Relaxed surfaces of Ag2HgSiTeS3 (Cm)

Miller indices refer to the conventional cell with roughly a = 8.4 Å, b = 8.2 Å, c = 7.2 Å, beta = 124.7°. A slab's termination, or an adsorbate's site, needn't be the most stable one. Unless it was free, the lattice is the bulk crystal's, which may come from another functional.

A (010) slab (6 Ag, 3 Hg, 9 S, 3 Si and 3 Te atoms), relaxed in r2SCAN+rVV10 with the first 8 atoms held:
24
Lattice="7.0234 0 0 -2.5012 6.7626 0 0 0 25.6348" pbc="T T F"
S 2.29 0.847 11.107
Ag 4.461 6.656 11.198
Si 3.418 0.29 12.817
S 5.398 1.021 12.817
Hg -1.213 3.555 12.817
Te 1.29 4.581 12.817
Ag 4.461 6.656 14.437
S 2.29 0.847 14.528
S 4.857 4.354 6.995
Ag 2.642 4.057 7.669
Te 6.308 1.176 8.544
Si -1.314 3.666 8.742
S 0.679 4.494 8.89
Hg 4.003 0.163 9.353
Ag 2.25 3.307 10.499
S 4.641 4.177 10.558
Ag 2.25 3.307 15.136
S 4.641 4.177 15.076
Hg 4.003 0.163 16.282
S 0.679 4.494 16.745
Si -1.314 3.666 16.893
Te 6.308 1.176 17.091
Ag 2.642 4.057 17.966
S 4.857 4.354 18.64

A (110) slab (12 Ag, 6 Hg, 18 S, 6 Si and 6 Te atoms), relaxed in r2SCAN+rVV10 with the first 22 atoms held:
48
Lattice="7.0234 0 0 -2.5012 10.3341 0 0 0 29.7407" pbc="T T F"
S 4.551 4.428 11.385
S -0.211 9.595 11.385
Hg 5.811 2.326 12.314
Hg 1.049 7.493 12.314
Te 1.29 2.998 13.089
Te 3.551 8.165 13.089
Ag 2.2 0.413 13.599
Ag 4.461 5.58 13.599
S 4.551 1.106 14.26
S -0.211 6.273 14.26
Si 0.917 4.615 14.958
Si 3.178 9.783 14.958
S 2.897 5.094 15.511
S -1.866 10.261 15.511
Ag 4.461 3.131 15.718
Ag -0.301 8.298 15.718
S -0.211 3.687 16.499
S 2.05 8.854 16.499
Hg 1.049 1.585 17.427
Hg 3.31 6.752 17.427
Te 3.551 2.256 18.203
Te -1.212 7.423 18.203
Te 1.266 9.386 7.549
Te 5.751 4.161 7.566
Hg -0.933 8.063 8.046
Ag 1.86 7.036 8.758
Ag -0.098 2.153 8.927
S 2.344 1.956 8.97
S 4.335 7.023 9.275
Si 5.598 5.255 9.722
Si 3.341 0.338 9.811
S 5.377 0.725 10.323
S 0.557 5.803 10.411
Ag 2.176 3.846 10.538
Ag 4.435 9.164 10.649
Ag -0.543 4.782 18.786
Ag 1.987 9.967 18.81
S 1.964 5.504 19.338
S 6.899 0.332 19.424
Si 3.213 3.932 20.092
Si -1.632 8.901 20.225
Ag -0.338 2.503 20.59
Ag 2.624 7.364 20.72
S 0.511 9.124 20.761
S 5.107 4.369 20.871
Hg 2.676 1.003 21.457
S 1.974 3.217 21.737
S 4.442 8.321 21.942

A (110) slab (16 Ag, 8 Hg, 24 S, 8 Si and 8 Te atoms), relaxed in r2SCAN+rVV10 with the first 24 atoms held:
64
Lattice="7.0234 0 0 -2.5012 10.3341 0 0 0 34.8542" pbc="T T F"
S 4.551 1.106 14.26
S -0.211 6.273 14.26
Si 0.917 4.615 14.958
Si 3.178 9.783 14.958
S 2.897 5.094 15.511
S -1.866 10.261 15.511
Ag 4.461 3.131 15.718
Ag -0.301 8.298 15.718
S -0.211 3.687 16.499
S 2.05 8.854 16.499
Hg 1.049 1.585 17.427
Hg 3.31 6.752 17.427
Te 3.551 2.256 18.203
Te -1.212 7.423 18.203
Ag -0.301 4.839 18.712
Ag 1.96 10.006 18.712
S 6.813 0.364 19.374
S 2.05 5.531 19.374
Si 3.178 3.874 20.072
Si -1.584 9.041 20.072
S 5.158 4.352 20.624
S 0.395 9.519 20.624
Ag -0.301 2.39 20.832
Ag 1.96 7.557 20.832
Hg -0.256 6.916 7.475
Te 1.322 9.121 7.456
Te 5.593 4.42 7.609
S 2.48 1.987 8.629
Ag 0.046 2.378 8.679
Ag 2.187 7.065 9.134
S 4.606 7.324 9.442
Si 3.422 0.329 9.516
Si 5.482 5.479 9.926
S 5.467 0.892 9.983
Ag 2.11 3.646 10.415
S 0.557 5.686 10.464
Ag 4.569 9.534 10.777
S 0.01 9.703 11.181
S 4.42 4.358 11.377
Hg 5.82 2.219 12.199
Hg 1.155 7.402 12.249
Te 3.619 8.221 13.041
Te 1.29 2.961 13.064
Ag 2.207 0.313 13.535
Ag 4.456 5.545 13.568
S 2.045 3.001 21.668
S 4.291 8.194 21.671
Hg 3.391 0.929 22.48
Hg -1.436 6.088 22.509
Te 5.908 1.42 23.406
Te 1.086 6.63 23.37
Ag 1.793 4.033 24.033
Ag 4.347 9.138 24.092
S 4.307 4.71 24.444
S -0.261 9.902 24.502
Si 5.528 3.139 25.245
Si 0.67 8.145 25.368
Ag 1.942 1.683 25.724
Ag 4.965 6.547 25.839
S 2.8 8.328 25.967
S 0.386 3.558 26.071
Hg 4.958 0.22 26.633
S 4.262 2.441 26.878
S -0.318 7.605 27.08

A (010) slab (10 Ag, 5 Hg, 15 S, 5 Si and 5 Te atoms), relaxed in r2SCAN+rVV10 with the first 12 atoms held:
40
Lattice="7.0234 0 0 -2.5012 6.7626 0 0 0 33.4489" pbc="T T F"
Ag 4.461 6.656 14.437
S 2.29 0.847 14.528
S 4.551 4.228 15.014
Ag 2.2 3.275 15.105
Hg 3.55 0.174 16.724
Te 6.052 1.2 16.724
Si -1.344 3.672 16.724
S 0.635 4.402 16.724
Ag 2.2 3.275 18.344
S 4.551 4.228 18.435
S 2.29 0.847 18.921
Ag 4.461 6.656 19.012
S 4.785 4.568 6.919
Ag 2.574 4.229 7.61
Te 6.031 1.247 8.196
Si -1.38 3.768 8.619
S 0.605 4.565 8.857
Hg 3.795 0.4 9.365
Ag 2.18 3.317 10.408
S 4.576 4.19 10.464
Ag 4.197 6.71 10.558
S 2.145 0.863 11.162
S 5.432 0.929 12.646
Hg -1.252 3.526 12.705
Si 3.407 0.273 12.811
Te 1.28 4.547 12.784
Si 3.407 0.273 20.637
Hg -1.252 3.526 20.744
Te 1.28 4.547 20.664
S 5.432 0.929 20.803
S 2.145 0.863 22.287
Ag 4.197 6.71 22.891
Ag 2.18 3.317 23.041
S 4.576 4.19 22.985
Hg 3.795 0.4 24.084
S 0.605 4.565 24.592
Si -1.38 3.768 24.83
Te 6.031 1.247 25.253
Ag 2.574 4.229 25.839
S 4.785 4.568 26.53

A (021) slab (8 Ag, 4 Hg, 12 S, 4 Si and 4 Te atoms), relaxed in r2SCAN+rVV10 with the first 11 atoms held:
32
Lattice="7.0269 0 0 -0.1893 8.1331 0 0 0 27.1927" pbc="T T F"
Ag 5.947 7.99 12.422
Si 2.177 2.193 12.562
Hg 2.227 6.239 12.659
Ag 5.67 3.915 12.978
S 0.194 1.982 13.29
S 3.167 3.924 13.251
Te 3.619 0.378 13.499
S 6.855 6.043 13.694
Ag 3.87 3.873 15.669
Si -0.09 6.209 15.809
Hg 0.15 2.122 15.906
S 4.02 6.433 7.007
Si 4.221 6.45 8.957
Ag 1.27 4.107 9.62
Ag 0.728 7.98 9.838
Hg 4.684 2.231 9.875
S 5.365 8.07 9.913
Te 5.716 4.647 10.141
S 2.376 6.232 10.066
S 2.118 1.988 10.438
Ag 3.391 7.984 16.251
S 4.933 6.011 16.506
S 0.899 7.932 16.57
Te 1.347 4.417 16.859
S 4.724 1.936 17.072
Ag 0.916 0.335 18.992
Hg 5.17 5.969 19.071
Si 4.504 2.043 19.199
Ag 0.738 3.365 19.332
S 2.568 1.883 20.002
S 5.465 3.712 20.145
Te 5.681 0.117 20.468

A (11-1) slab (12 Ag, 6 Hg, 18 S, 6 Si and 6 Te atoms), relaxed in r2SCAN+rVV10 with the first 20 atoms held:
48
Lattice="7.0269 0 0 -2.8715 10.487 0 0 0 29.5095" pbc="T T F"
Hg 2.227 3.916 12.236
Hg 4.305 9.159 12.236
S -0.171 3.12 12.928
S 1.906 8.364 12.928
Ag 3.87 0.194 13.135
Ag -1.08 5.437 13.135
Te 3.43 5.18 14.303
Te -1.52 10.423 14.303
Si -0.09 1.941 14.691
Si 1.988 7.185 14.691
S 4.954 1.325 15.132
S 0.004 6.569 15.132
Ag 3.403 3.036 16.084
Ag -1.546 8.28 16.084
S 0.9 2.874 16.305
S 2.978 8.117 16.305
Hg -0.04 5.058 17.273
Hg 2.038 10.302 17.273
S 4.588 4.263 17.964
S -0.361 9.507 17.964
S 3.821 7.146 7.825
S 1.894 2.398 7.948
Hg -1.12 8.254 7.949
Te 5.287 4.016 8.514
Te 0.805 9.929 8.46
Ag 0.822 4.31 9.128
Ag 3.246 9.072 9.271
Si 2.124 1.204 9.567
Si 4.235 5.944 9.614
S 0.241 0.443 10.302
S 2.254 5.788 10.415
Ag 0.771 7.893 10.419
Ag 5.744 2.486 10.686
S -1.576 6.975 11.104
S 3.301 1.793 11.264
Ag 1.816 1.423 18.118
Ag 3.517 6.498 18.13
Te 6.201 1.113 19.307
Te 1.013 6.374 19.459
Si 4.565 2.99 19.72
Si -0.376 8.529 19.862
S 4.502 8.065 20.08
S 2.709 2.279 20.313
Ag 0.874 3.848 20.561
Ag 2.502 9.519 20.808
Hg 4.933 5.962 21.022
S 5.521 3.756 21.533
S 0.269 9.238 21.663

A (31-1) slab (10 Ag, 5 Hg, 15 S, 5 Si and 5 Te atoms), relaxed in r2SCAN+rVV10 with the first 13 atoms held:
40
Lattice="7.0269 0 0 0.4152 10.4984 0 0 0 26.3716" pbc="T T F"
Hg 7.177 5.277 11.385
S 5.849 9.474 11.531
Ag 1.325 9.216 11.625
S 0.194 2.798 12.231
Si 2.177 2.201 12.698
Ag 3.87 5.71 13.098
Te 1.352 6.903 13.18
S 2.096 0.176 13.332
Hg 4.91 9.787 13.9
S 3.167 3.486 14.047
Ag 5.67 3.228 14.141
S 4.954 7.308 14.747
Si 6.937 6.711 15.213
S 4.993 3.669 7.369
Ag 5.266 6.018 7.691
Te 5.948 8.548 7.922
S 0.159 1.192 8.183
Si 6.762 3.228 8.236
Ag 0.955 6.953 8.753
S 1.197 4.499 8.972
Hg 2.318 0.609 9.464
S 2.78 8.598 9.676
Si 4.87 8.148 10.144
Ag 6.038 1.239 10.471
Te 3.612 2.626 10.654
S 4.774 6.102 10.765
Ag 1.634 10.224 15.653
Te 5.638 0.88 15.8
S 6.845 4.705 15.908
Hg 2.45 4.112 16.472
S 1.077 7.896 16.58
Ag 3.862 6.853 16.884
S 2.285 1.453 17.209
Ag 5.274 4.343 17.796
Si 4.195 0.859 17.929
Hg 6.233 8.523 17.883
Ag 0.348 1.748 18.527
S 4.267 9.41 18.776
Te 2.936 5.336 18.852
S 5.168 2.144 19.274

A (221) slab (12 Ag, 6 Hg, 18 S, 6 Si and 6 Te atoms), relaxed in r2SCAN+rVV10 with the first 16 atoms held:
48
Lattice="5.6401 0 0 -0.2183 16.0725 0 0 0 25.1454" pbc="T T F"
Ag 1.21 0.751 11.294
S 5.399 2.83 11.42
Ag 1.564 9.118 11.644
Hg 1.179 5.018 11.665
S -0.013 11.107 11.675
Te 5.201 7.183 11.756
Si 1.053 12.939 11.796
S -0.179 14.652 11.804
Ag 3.807 10.723 13.341
S 2.356 12.802 13.467
Ag 4.38 3.018 13.692
S 2.802 5.007 13.722
Hg 3.777 14.99 13.712
Te 2.377 1.083 13.804
Si 3.869 6.839 13.843
S 2.637 8.552 13.851
S 5.314 15.043 7.024
S 0.227 7.102 7.136
Te 5.242 3 7.428
S 5.371 10.458 7.461
Ag 0.376 12.848 7.721
Hg 1.249 0.718 8.025
Si 0.83 8.812 8.081
Ag 1.176 5.053 8.182
Ag 4.287 6.873 9.082
S 2.489 8.847 9.305
Ag 4.62 15.052 9.412
Hg 4.116 11.289 9.564
Te 2.333 13.294 9.644
S 3.108 1.055 9.703
Si 4.136 2.945 9.666
S 2.992 4.755 9.788
S 5.127 6.599 15.567
Hg 0.758 8.748 15.719
S 0.004 2.646 15.837
Te 5.123 11.197 15.785
S -0.17 15.03 15.791
Ag 1.565 13.136 15.912
Si 1.124 0.812 15.996
Ag 1.6 4.842 15.964
Ag 3.485 14.925 17.231
Ag 3.3 6.93 17.281
Si 3.23 11.01 17.347
Hg 3.793 3.157 17.407
S 2.256 0.786 17.736
S 2.384 9.221 17.873
S 2.588 12.749 18.202
Te 2.224 4.896 18.649

A (021) slab (12 Ag, 6 Hg, 18 S, 6 Si and 6 Te atoms), relaxed in r2SCAN+rVV10 with the first 16 atoms held:
48
Lattice="7.0269 0 0 -0.1893 8.1331 0 0 0 33.6868" pbc="T T F"
S 6.855 6.043 13.694
Ag 3.87 3.873 15.669
Si -0.09 6.209 15.809
Hg 0.15 2.122 15.906
Ag 3.403 7.931 16.225
S 4.954 5.998 16.537
S 0.9 7.94 16.498
Te 1.352 4.394 16.746
S 4.778 1.925 16.941
Ag 1.603 7.889 18.916
Si 4.859 2.092 19.056
Hg 4.91 6.138 19.153
Ag 1.325 3.814 19.472
S 5.849 3.823 19.745
S 2.876 1.881 19.784
Te 6.301 0.277 19.993
S 3.718 7.915 7.53
Hg 4.484 1.921 8.73
Te 5.514 4.489 8.933
Si 4.167 6.81 9.261
Ag 0.955 4.124 9.924
Ag 0.839 8.028 10.131
S 2.392 6.15 10.229
S 2.225 2.086 10.416
S 5.46 8.064 10.364
Ag 5.731 3.886 11.688
Si 2.303 2.317 12.519
Ag 6.386 0.142 12.838
Hg 2.328 6.211 12.936
S 3.571 3.95 13.127
S 0.279 2.44 13.215
Te 3.67 0.468 13.543
S 2.505 5.942 20.203
Ag 6.499 3.557 22.158
Si 2.535 6.136 22.317
Hg 2.806 2.133 22.435
Ag 5.977 7.78 22.731
S 0.525 5.817 22.955
S 3.491 7.878 23.069
Te 4.031 4.392 23.383
S 0.351 1.714 23.577
Ag 3.508 0.196 25.51
Hg 0.733 5.837 25.513
Si 0.088 1.892 25.697
Ag 3.35 3.234 25.788
S 5.174 1.753 26.487
S 1.053 3.573 26.607
Te 1.05 8.083 26.97

A (221) slab (18 Ag, 9 Hg, 27 S, 9 Si and 9 Te atoms), relaxed in r2SCAN+rVV10 with the first 24 atoms held:
72
Lattice="5.6401 0 0 -0.2183 16.0725 0 0 0 31.2867" pbc="T T F"
Ag 3.807 10.723 13.341
S 2.356 12.802 13.467
Ag 4.38 3.018 13.692
S 2.802 5.007 13.722
Hg 3.777 14.99 13.712
Te 2.377 1.083 13.804
Si 3.869 6.839 13.843
S 2.637 8.552 13.851
Ag 0.983 4.623 15.388
S 5.172 6.702 15.514
Ag 1.337 12.991 15.739
Hg 0.952 8.891 15.759
S 5.4 14.98 15.769
Si 1.044 0.739 15.891
S 5.453 2.452 15.898
Te 4.974 11.055 15.851
Ag 3.58 14.596 17.436
S 2.347 0.602 17.561
Hg 3.768 2.791 17.806
Ag 4.152 6.891 17.786
S 2.575 8.88 17.816
Te 2.15 4.955 17.898
Si 3.641 10.712 17.938
S 2.41 12.425 17.945
S 0.093 6.914 6.992
S 5.41 14.854 6.981
Te 5.207 2.751 7.402
S 5.163 10.24 7.596
Ag 0.264 12.613 7.726
Ag 1.098 4.88 8.046
Hg 1.27 0.488 8.114
Si 0.628 8.55 8.114
Ag 4.446 6.758 9.145
S 2.381 8.565 9.203
Ag 4.276 15.003 9.169
Si 4.103 2.847 9.628
S 2.977 4.686 9.633
Te 2.281 13.05 9.596
Hg 4.132 11.103 9.81
S 3.019 0.992 9.851
Ag 0.992 0.637 11.412
S 5.396 2.847 11.353
Hg 1.249 5.037 11.517
Ag 1.897 9.141 11.538
S 5.299 14.496 11.646
Te 5.271 7.255 11.747
S 0.105 10.971 11.795
Si 1.042 12.906 11.795
Ag 0.712 8.534 19.434
S 4.891 10.587 19.674
Ag 1.314 0.862 19.854
Hg 0.798 12.798 19.943
S 5.303 2.817 19.972
Si 0.809 4.604 20.011
S 5.251 6.369 20.028
Te 4.79 14.953 19.956
S 2.052 4.4 21.752
Hg 3.347 6.547 21.834
Te 2.046 8.989 21.914
S 2.612 0.445 21.982
S 2.463 12.827 21.988
Ag 4.148 10.884 22.144
Ag 4.123 2.659 22.238
Si 3.531 14.694 22.151
Ag 0.447 12.709 23.401
Ag 0.228 4.761 23.472
Si 0.171 8.815 23.501
Hg 0.793 0.977 23.584
S 4.669 14.675 23.884
S 4.935 7.042 24.03
S 5.22 10.552 24.409
Te 4.887 2.696 24.874

A (31-1) slab (14 Ag, 7 Hg, 21 S, 7 Si and 7 Te atoms), relaxed in r2SCAN+rVV10 with the first 20 atoms held:
56
Lattice="7.0269 0 0 0.4152 10.4984 0 0 0 31.4026" pbc="T T F"
Si 2.177 2.201 12.698
Ag 3.87 5.71 13.098
Te 1.352 6.903 13.18
S 2.096 0.176 13.332
Hg 4.91 9.787 13.9
S 3.167 3.486 14.047
Ag 5.67 3.228 14.141
S 4.954 7.308 14.747
Si 6.937 6.711 15.213
Ag 1.603 10.221 15.614
Te 5.697 0.915 15.696
S 6.855 4.687 15.848
Hg 2.227 3.799 16.416
S 0.9 7.996 16.562
Ag 3.403 7.739 16.656
S 2.271 1.32 17.262
Si 4.255 0.723 17.729
Ag 5.947 4.233 18.129
Te 3.43 5.426 18.211
S 4.588 9.197 18.363
S 4.932 3.644 7.321
Ag 5.18 5.996 7.636
Te 5.796 8.541 7.878
S 0.124 1.182 8.124
Si 6.696 3.212 8.206
Ag 0.824 6.963 8.708
S 1.111 4.506 8.947
Hg 2.25 0.59 9.475
S 2.632 8.582 9.708
Si 4.732 8.13 10.104
Ag 5.994 1.265 10.392
Te 3.556 2.632 10.616
S 4.692 6.084 10.733
Hg 7.092 5.284 11.355
S 5.666 9.522 11.449
Ag 1.13 9.273 11.662
S 0.159 2.743 12.213
Hg 7.02 8.432 18.923
S 5.266 1.998 19.127
Ag 0.738 1.686 19.22
S 7.063 5.84 19.868
Si 2.01 5.122 20.233
Ag 3.814 8.605 20.704
Te 1.222 9.841 20.878
S 1.932 3.134 20.959
Hg 4.544 2.564 21.582
S 3.211 6.296 21.612
Ag 5.968 5.308 21.981
S 4.862 10.38 22.242
Ag 0.358 2.813 22.855
Hg 1.363 6.951 22.93
Si 6.771 9.805 22.984
Ag 2.511 0.182 23.567
S 6.437 7.861 23.838
Te 5.06 3.779 23.957
S 0.307 0.6 24.32
